Relaxed crystal structures

Ti5Se4 (I4/m), relaxed in r2SCAN:
{"group": "I4/m", "cell": {"a": 9.73, "c": 3.509}, "sites": [["Ti", "2a", 0, 0, 0], ["Ti", "8h", 0.3064, 0.3761, 0], ["Se", "8h", 0.0607, 0.2702, 0]]}

Ti5Se4 (I4/m), no spin, relaxed in r2SCAN:
{"group": "I4/m", "cell": {"a": 9.678, "c": 3.498}, "sites": [["Ti", "2a", 0, 0, 0], ["Ti", "8h", 0.3065, 0.3722, 0], ["Se", "8h", 0.0582, 0.2714, 0]]}

Nb5Se4 (I4/m), relaxed in r2SCAN:
{"group": "I4/m", "cell": {"a": 9.942, "c": 3.45}, "sites": [["Nb", "2a", 0, 0, 0], ["Nb", "8h", 0.3048, 0.3737, 0], ["Se", "8h", 0.0589, 0.2809, 0]]}

V5Se4 (C2/m), relaxed in r2SCAN:
{"group": "C2/m", "cell": {"a": 12.832, "b": 3.817, "c": 9.035, "beta": 131.63}, "sites": [["V", "2a", 0, 0, 0], ["V", "4i", 0.3078, 0, 0.6912], ["V", "4i", 0.4053, 0, 0.0727], ["Se", "4i", 0.0652, 0, 0.339], ["Se", "4i", 0.2628, 0, 0.1903]]}

V5Se4 (I4/m), no spin, relaxed in r2SCAN:
{"group": "I4/m", "cell": {"a": 9.125, "c": 3.674}, "sites": [["V", "2a", 0, 0, 0], ["V", "8h", 0.3289, 0.4006, 0], ["Se", "8h", 0.0702, 0.2732, 0]]}

V5Se4 (I4/m), no spin, relaxed in r2SCAN:
{"group": "I4/m", "cell": {"a": 9.265, "c": 3.341}, "sites": [["V", "2a", 0, 0, 0], ["V", "8h", 0.3088, 0.3831, 0], ["Se", "8h", 0.065, 0.2769, 0]]}

Pt5Se4 (P21/c), relaxed in r2SCAN:
{"group": "P2_1/c", "cell": {"a": 6.622, "b": 4.648, "c": 11.21, "beta": 101.6}, "sites": [["Pt", "2a", 0, 0, 0], ["Pt", "4e", 0.2232, 0.1616, 0.673], ["Pt", "4e", 0.3315, 0.6684, 0.0023], ["Se", "4e", 0.0887, 0.135, 0.3622], ["Se", "4e", 0.4861, 0.5399, 0.3559]]}

Sc5Se4 (I4/m), relaxed in r2SCAN:
{"group": "I4/m", "cell": {"a": 10.538, "c": 3.765}, "sites": [["Sc", "2a", 0, 0, 0], ["Sc", "8h", 0.2894, 0.3875, 0], ["Se", "8h", 0.0769, 0.2489, 0]]}

Nd5Se4 (R-3m), relaxed in r2SCAN:
{"group": "R-3m", "cell": {"a": 4.137, "c": 51.839}, "sites": [["Nd", "3a", 0, 0, 0], ["Nd", "6c", 0, 0, 0.196], ["Nd", "6c", 0, 0, 0.4025], ["Se", "6c", 0, 0, 0.1027], ["Se", "6c", 0, 0, 0.2989]]}

Tb5Se4 (R-3m), relaxed in r2SCAN:
{"group": "R-3m", "cell": {"a": 3.978, "c": 50.159}, "sites": [["Tb", "3a", 0, 0, 0], ["Tb", "6c", 0, 0, 0.195], ["Tb", "6c", 0, 0, 0.4028], ["Se", "6c", 0, 0, 0.103], ["Se", "6c", 0, 0, 0.2988]]}
